Relaxed structures from a DFT study of a regular O atom near the interface of amorphous Al2O3 on amorphous In3GaZn2O8

They can include metastable forms and reference structures, such as a clean host or a free molecule. Learned potentials proposed many of the starting structures, and made any amorphous part.

A reaction's end (Al52Ga10HIn30O158Zn20, charge +1), relaxed in HSE06:
271
Lattice="11 0 0 0 11 0 0 0 26.1985" pbc="T T T"
O 7.547 9.464 0.245
O 0.331 10.051 0.202
In 8.245 3.528 0.403
O 5.526 7.171 0.575
In 2.585 3.751 0.657
Zn 6.939 0.223 0.809
Zn 3.604 0.339 0.773
O 9.245 5.173 1.014
Ga 5.742 5.298 1.038
O 6.009 3.204 1.141
In 3.469 7.463 1.089
O 1.321 7.706 1.131
In 9.391 9.084 1.075
O 3.874 5.219 1.414
In 0.107 6.007 1.415
Zn 0.061 2.422 1.617
O 9.192 2.259 1.711
O 3.274 9.669 1.742
O 3.308 2.035 1.919
Zn 1.337 9.702 1.948
O 1.054 3.982 2.269
O 5.863 0.13 2.433
O 9.469 7.486 2.4
O 0.87 0.794 2.564
O 8.862 10.496 2.574
O 6.534 5.675 2.741
Zn 8.474 5.726 2.717
In 5.367 2.131 2.772
O 3.924 7.261 3.144
Zn 4.126 5.167 3.415
Ga 10.334 0.088 3.489
Ga 2.354 1.53 3.473
Zn 8.883 2.704 3.545
O 0.573 6.499 3.611
O 0.252 9.437 3.629
In 4.265 9.438 3.574
O 7.167 1.956 3.954
O 9.444 4.492 4.017
Ga 10.205 7.731 4.11
O 4.733 3.502 4.186
O 6.138 8.93 4.195
In 7.261 10.695 4.152
O 3.519 0.332 4.291
In 0.65 4.433 4.312
Zn 2.322 7.093 4.282
O 10.038 1.464 4.621
In 6.429 6.9 4.569
O 2.669 5.261 4.831
O 1.77 2.571 4.879
O 8.539 7.133 4.995
O 2.943 8.686 5.227
Zn 1.186 9.48 5.375
In 6.317 2.878 5.618
O 8.804 10.162 5.604
O 6.857 4.987 5.676
O 10.829 8.1 5.894
Zn 4.333 0.5 6.037
O 6.352 0.493 6.001
In 8.955 4.987 6.046
In 3.126 3.863 6.198
O 0.096 4.846 6.291
O 5.186 6.942 6.266
In 9.14 1.036 6.485
Zn 1.158 1.579 6.513
O 4.524 2.38 6.614
O 8.118 2.943 6.759
In 8.862 8.4 6.826
O 1.175 10.644 6.861
Zn 0.365 6.569 7.057
In 3.88 8.235 7.105
Zn 5.856 5.461 7.303
O 10.601 1.966 7.521
O 9.331 6.422 7.64
O 4.327 10.275 7.604
O 2.119 2.823 7.737
O 1.767 7.755 7.864
O 7.178 8.762 7.994
In 6.436 10.765 8.01
O 4.166 4.702 8.068
Ga 0.901 9.456 8.203
O 8.347 0.559 8.417
In 3.999 2.527 8.69
In 7.776 2.772 8.849
O 10.157 9.153 8.807
O 6.809 4.825 8.929
O 5.949 1.703 8.958
In 0.363 3.006 9.083
Zn 8.627 5.592 9.246
O 4.368 7.992 9.192
O 9.436 3.843 9.71
Zn 2.234 7.519 9.814
In 6.53 8.095 9.844
O 1.796 9.652 9.813
In 3.917 10.085 9.798
O 3.254 1.056 9.963
In 4.774 5.235 10.025
In 9.266 0.089 10.192
Ga 10.11 8.06 10.348
O 6.025 10.105 10.256
O 10.849 1.345 10.399
O 1.759 3.773 10.387
O 8.472 7.175 10.437
O 0.491 6.931 10.644
Zn 1.505 0.442 10.65
O 4.571 3.284 10.705
O 7.969 1.703 10.907
Zn 5.958 1.812 10.966
O 3.176 6.327 11.038
O 5.973 6.503 11.168
Ga 2.931 2.811 11.544
O 9.798 9.511 11.542
In 9.271 2.974 11.849
In 1.393 5.354 11.84
O 3.673 9.492 11.949
Zn 7.832 6.392 12.196
O 2.094 1.328 12.302
In 4.446 7.47 12.303
Zn 5.565 10.303 12.381
O 10.82 4.057 12.479
O 5.406 1.15 12.665
O 7.941 4.502 12.68
O 2.856 4.128 12.82
O 6.18 8.56 12.783
Ga 9.91 8.944 13.319
O 10.035 1.463 13.361
Ga 0.864 1.452 13.618
O 8.65 7.584 13.56
In 2.481 9.48 13.654
O 0.618 8.415 13.773
O 0.939 5.71 14.008
O 3.384 7.564 14.011
O 5.557 3.626 14.199
Al 7.259 4.107 14.234
Al 0.052 4.237 14.192
Ga 5.952 1.736 14.296
Zn 3.782 4.304 14.4
In 7.112 8.668 14.601
O 1.369 10.975 14.592
O 7.683 2.428 14.728
O 6.443 10.664 14.739
O 1.036 2.891 14.753
O 9.409 9.936 14.838
Al 0.764 7.108 14.972
In 9.214 1.076 15.262
O 9.713 4.483 15.309
O 7.257 5.564 15.326
O 3.089 9.397 15.735
O 4.056 5.765 15.848
Al 3.645 7.646 15.838
Al 8.936 5.977 15.91
O 10.201 7.253 15.872
O 5.648 7.673 15.927
O 5.3 1.55 16.095
O 1.942 6.899 16.241
O 3.056 3.521 16.305
Al 9.77 8.956 16.315
Al 1.843 10.522 16.291
Al 6.212 0.062 16.424
Al 5.753 5.863 16.365
Al 1.309 2.642 16.517
O 8.071 8.465 16.613
O 10.423 2.131 16.698
Al 2.452 5.224 16.703
O 7.911 0.378 16.89
O 2.08 1.135 16.927
H 7.416 2.641 16.872
O 0.292 9.723 16.945
Al 4.546 2.861 17.036
O 0.784 4.354 17.054
Al 10.025 3.818 17.175
O 5.709 4.215 17.221
O 5.518 9.805 17.41
O 8.831 5.148 17.514
Al 6.54 8.25 17.502
O 7.734 2.806 17.776
O 3.887 7.747 17.867
O 6.619 6.405 17.962
Al 7.217 4.559 18.13
O 2.597 10.245 18.241
Al 4.096 9.399 18.357
Al 7.898 1.152 18.458
O 4.173 2.064 18.541
O 2.645 5.322 18.462
Al 0.842 9.623 18.687
Al 2.511 1.126 18.77
O 1.425 2.618 18.824
O 10.066 3.479 19.038
Al 2.745 6.984 18.969
Al 1.234 4.405 19.118
O 1.33 7.986 19.146
O 6.416 0.571 19.183
O 6.828 8.539 19.258
O 10.168 9.099 19.295
O 9.314 0.902 19.424
O 0.07 5.712 19.428
O 0.783 0.253 19.524
Al 10.85 1.911 19.494
Al 7.221 6.828 19.717
O 7.483 4.729 19.869
Al 9.444 5 19.907
Al 10.677 7.417 19.887
Al 5.036 1.542 20.032
O 8.944 6.778 19.972
O 4.52 9.363 20.146
Al 6.349 9.98 20.325
Al 9.477 10.349 20.288
O 3.309 0.872 20.456
O 3.435 6.801 20.579
O 1.867 4.337 20.918
O 5.934 6.398 20.875
O 5.907 2.833 20.993
O 7.957 10.226 21.068
O 0.421 1.948 21.242
Al 6.126 4.638 21.337
Al 4.83 7.772 21.323
Al 0.944 0.234 21.445
O 5.547 0.37 21.41
O 2.022 9.825 21.52
Al 3.754 10.444 21.517
O 9.839 4.626 21.598
O 0.137 7.423 21.602
Al 2.951 5.525 21.685
O 10.405 10.444 21.742
O 6.17 8.8 21.959
Al 1.353 3.118 22.09
O 4.359 4.58 22.229
Al 6.506 1.678 22.331
Al 1.664 8.178 22.381
Al 0.092 5.769 22.509
O 3.608 8.351 22.569
O 8.159 2.313 22.701
Al 7.538 9.605 22.667
O 7.17 4.868 22.83
O 1.872 6.338 22.812
O 2.734 2.437 23.019
Al 8.819 4.133 22.973
O 0.619 4.075 23.329
O 3.946 10.931 23.307
O 0.999 0.442 23.415
Al 10.435 10.026 23.432
Al 4.13 3.395 23.525
O 8.962 8.925 23.465
O 7 0.1 23.559
O 5.563 2.374 23.7
O 9.764 5.902 23.717
Al 2.621 0.878 23.884
O 0.715 8.819 23.851
O 4.988 6.494 24.001
Al 6.514 5.783 24.221
Al 4.11 7.947 24.202
Al 8.563 1.559 24.273
Al 5.387 10.832 24.346
Al 9.213 7.394 24.398
O 9.822 0.341 24.568
O 9.34 3.375 24.6
O 7.518 7.134 24.823
O 5.356 9.126 24.808
Al 0.074 3.83 24.967
O 3.996 3.387 25.305
O 2.786 8.052 25.338
Al 0.514 0.595 25.37
O 2.327 0.605 25.555
O 7.454 1.803 25.646
Al 5.677 2.585 25.597
O 6.561 4.638 25.572
Al 0.984 8.402 25.614
O 5.18 0.769 25.842
O 10.229 7.768 25.779
Al 6.512 8.224 25.807
O 0.441 2.315 25.856
O 1.017 4.926 25.972

A reaction's end (Al52Ga10HIn30O158Zn20, charge +1), relaxed in HSE06:
271
Lattice="11 0 0 0 11 0 0 0 26.1985" pbc="T T T"
O 7.536 9.466 0.246
O 0.329 10.056 0.205
In 8.239 3.523 0.407
O 5.525 7.177 0.599
In 2.583 3.75 0.659
Zn 6.926 0.226 0.801
Zn 3.599 0.336 0.771
O 9.242 5.17 1.022
Ga 5.74 5.3 1.043
O 5.998 3.196 1.141
In 3.463 7.464 1.093
O 1.312 7.706 1.136
In 9.381 9.088 1.079
O 3.87 5.22 1.415
In 0.103 6.004 1.421
Zn 0.061 2.416 1.614
O 9.19 2.256 1.711
O 3.272 9.668 1.746
O 3.306 2.033 1.919
Zn 1.334 9.704 1.948
O 1.052 3.975 2.277
O 5.861 0.131 2.432
O 9.467 7.488 2.405
O 0.87 0.79 2.566
O 8.863 10.497 2.578
Zn 8.467 5.731 2.719
In 5.362 2.13 2.775
O 6.527 5.669 2.753
O 3.92 7.262 3.15
Zn 4.128 5.171 3.413
Ga 10.335 0.085 3.494
Ga 2.352 1.528 3.471
Zn 8.885 2.709 3.541
O 0.576 6.499 3.618
O 0.257 9.437 3.636
In 4.263 9.438 3.579
O 7.169 1.961 3.95
O 9.446 4.496 4.02
Ga 10.21 7.734 4.11
In 7.259 10.696 4.146
O 4.731 3.504 4.19
O 6.138 8.928 4.195
O 3.521 0.335 4.293
In 0.652 4.433 4.317
Zn 2.324 7.096 4.295
O 10.05 1.473 4.615
In 6.421 6.902 4.58
O 2.671 5.263 4.835
O 1.777 2.571 4.881
O 8.538 7.134 4.996
O 2.953 8.686 5.24
Zn 1.193 9.476 5.383
In 6.325 2.882 5.615
O 8.815 10.165 5.589
O 6.852 4.995 5.686
O 10.833 8.102 5.897
Zn 4.332 0.505 6.042
O 6.349 0.487 5.991
In 8.958 5 6.041
In 3.142 3.858 6.185
O 0.101 4.846 6.299
O 5.194 6.965 6.296
In 9.154 1.04 6.47
Zn 1.176 1.57 6.508
O 4.537 2.387 6.617
O 8.14 2.949 6.739
In 8.86 8.406 6.815
O 1.213 10.64 6.869
Zn 0.375 6.576 7.058
In 3.892 8.266 7.134
Zn 5.856 5.47 7.316
O 10.626 1.922 7.541
O 9.346 6.437 7.632
O 4.314 10.302 7.624
O 2.135 2.824 7.729
O 1.781 7.765 7.879
O 7.193 8.758 8.005
In 6.435 10.761 8.002
O 4.178 4.708 8.094
Ga 0.941 9.473 8.226
O 8.351 0.56 8.382
In 4.011 2.545 8.697
In 7.785 2.768 8.826
O 10.191 9.186 8.829
O 5.954 1.714 8.927
O 6.833 4.808 8.923
In 0.395 3.014 9.065
Zn 8.633 5.602 9.225
O 4.361 8.046 9.246
O 9.463 3.848 9.664
Zn 2.282 7.507 9.815
O 1.826 9.68 9.845
In 6.554 8.16 9.892
In 3.953 10.13 9.864
O 3.257 1.102 10.017
In 9.29 0.061 10.136
In 4.827 5.204 10.052
O 6.058 10.184 10.208
Ga 10.152 8.055 10.348
O 10.835 1.371 10.423
O 1.807 3.758 10.381
O 8.506 7.187 10.414
O 0.534 6.924 10.645
Zn 1.492 0.454 10.674
O 4.622 3.26 10.725
Zn 5.989 1.7 10.925
O 7.989 1.672 10.865
O 3.212 6.312 11.06
O 6.006 6.511 11.146
Ga 2.969 2.775 11.537
O 9.825 9.511 11.534
In 9.32 2.951 11.744
In 1.432 5.323 11.842
O 3.724 9.565 12.034
Zn 7.858 6.359 12.127
O 2.077 1.331 12.33
In 4.467 7.507 12.28
O 10.869 3.998 12.428
O 7.968 4.458 12.59
O 5.446 1.236 12.713
O 6.221 8.549 12.723
O 2.906 4.092 12.839
Zn 5.542 10.338 12.77
Ga 9.904 8.915 13.294
O 9.972 1.476 13.395
O 8.671 7.538 13.516
Ga 0.828 1.47 13.623
O 0.617 8.38 13.732
In 2.442 9.468 13.658
O 0.9 5.666 14.004
O 3.398 7.534 14.002
O 5.716 3.887 14.199
Al 10.948 4.226 14.152
Ga 5.805 2.06 14.253
Al 7.544 4.297 14.274
Zn 3.863 4.535 14.336
In 7.108 8.505 14.596
O 1.297 10.965 14.587
O 6.362 10.47 14.693
O 0.925 2.899 14.767
O 9.419 9.876 14.834
O 7.663 2.494 14.93
Al 0.758 7.086 14.937
O 9.414 4.54 14.983
In 9.29 0.957 15.292
O 7.255 5.725 15.356
O 3.049 9.391 15.715
Al 3.627 7.641 15.848
H 7.525 2.598 15.904
O 4.044 5.761 15.886
Al 8.956 5.997 15.945
O 10.223 7.242 15.861
O 5.239 1.579 15.971
O 5.606 7.684 15.954
O 1.921 6.884 16.211
Al 6.15 0.049 16.314
O 2.994 3.534 16.311
Al 9.771 8.921 16.327
Al 1.816 10.529 16.285
Al 5.748 5.866 16.407
Al 1.241 2.656 16.53
O 8.077 8.428 16.621
O 10.4 2.066 16.721
Al 2.36 5.201 16.699
O 7.842 0.397 16.798
O 2.058 1.147 16.895
O 0.267 9.732 16.946
Al 4.505 2.882 17.003
O 0.624 4.329 17.037
O 5.731 4.178 17.206
Al 9.812 3.612 17.401
O 5.491 9.84 17.401
O 8.877 5.162 17.504
Al 6.528 8.269 17.498
O 8.006 2.883 17.729
O 3.838 7.753 17.859
O 6.606 6.401 17.968
Al 7.26 4.479 18.107
O 2.575 10.257 18.215
Al 4.072 9.405 18.348
Al 7.904 1.241 18.357
O 2.533 5.318 18.449
O 4.18 2.05 18.489
Al 2.515 1.136 18.738
Al 0.821 9.632 18.688
O 1.408 2.601 18.801
Al 2.695 6.976 18.957
Al 1.109 4.394 19.112
O 6.448 0.635 19.152
O 10.152 3.499 19.187
O 1.306 8.005 19.158
O 6.8 8.549 19.245
O 10.139 9.111 19.283
O 9.314 0.905 19.364
Al 10.869 1.873 19.543
O 0.018 5.759 19.453
O 0.779 0.234 19.553
Al 7.191 6.823 19.701
O 7.489 4.745 19.858
Al 10.643 7.45 19.914
Al 5.054 1.564 19.992
Al 9.413 5.052 19.972
O 8.903 6.82 20.025
O 4.505 9.381 20.132
Al 6.348 10.009 20.292
Al 9.458 10.374 20.267
O 3.323 0.895 20.415
O 3.414 6.797 20.553
O 1.822 4.335 20.909
O 5.91 6.403 20.871
O 5.896 2.855 20.981
O 7.944 10.238 21.056
O 0.428 1.929 21.272
Al 6.106 4.652 21.339
Al 4.805 7.784 21.301
O 5.546 0.388 21.377
Al 0.934 0.215 21.475
O 2.042 9.836 21.537
Al 3.763 10.489 21.487
O 9.819 4.651 21.64
O 0.122 7.444 21.624
Al 2.922 5.522 21.659
O 10.386 10.437 21.738
O 6.145 8.813 21.944
Al 1.347 3.121 22.099
O 4.335 4.59 22.218
Al 6.494 1.692 22.319
Al 1.666 8.177 22.391
Al 0.082 5.778 22.533
O 3.596 8.303 22.575
Al 7.521 9.603 22.648
O 8.148 2.317 22.703
O 7.154 4.873 22.836
O 1.858 6.33 22.807
O 2.733 2.436 23.018
Al 8.798 4.13 22.994
O 0.613 4.072 23.34
O 3.952 10.934 23.286
O 0.996 0.434 23.423
Al 10.41 10.01 23.43
O 6.987 0.1 23.547
Al 4.12 3.41 23.524
O 8.937 8.918 23.46
O 5.558 2.392 23.692
O 9.767 5.904 23.756
Al 2.624 0.875 23.88
O 0.704 8.821 23.856
O 4.966 6.459 24.06
Al 6.507 5.778 24.237
Al 4.099 7.922 24.208
Al 8.549 1.548 24.27
Al 5.38 10.817 24.339
Al 9.198 7.398 24.41
O 9.811 0.333 24.561
O 9.329 3.369 24.609
O 7.506 7.134 24.832
O 5.343 9.113 24.804
Al 0.064 3.829 24.974
O 3.991 3.388 25.306
O 2.775 8.051 25.343
Al 0.512 0.59 25.359
O 2.328 0.602 25.55
O 7.443 1.797 25.646
Al 5.668 2.58 25.593
O 6.57 4.636 25.587
Al 0.974 8.407 25.619
O 5.171 0.762 25.829
O 10.215 7.783 25.786
Al 6.5 8.224 25.813
O 0.435 2.308 25.854
O 1.01 4.921 25.982
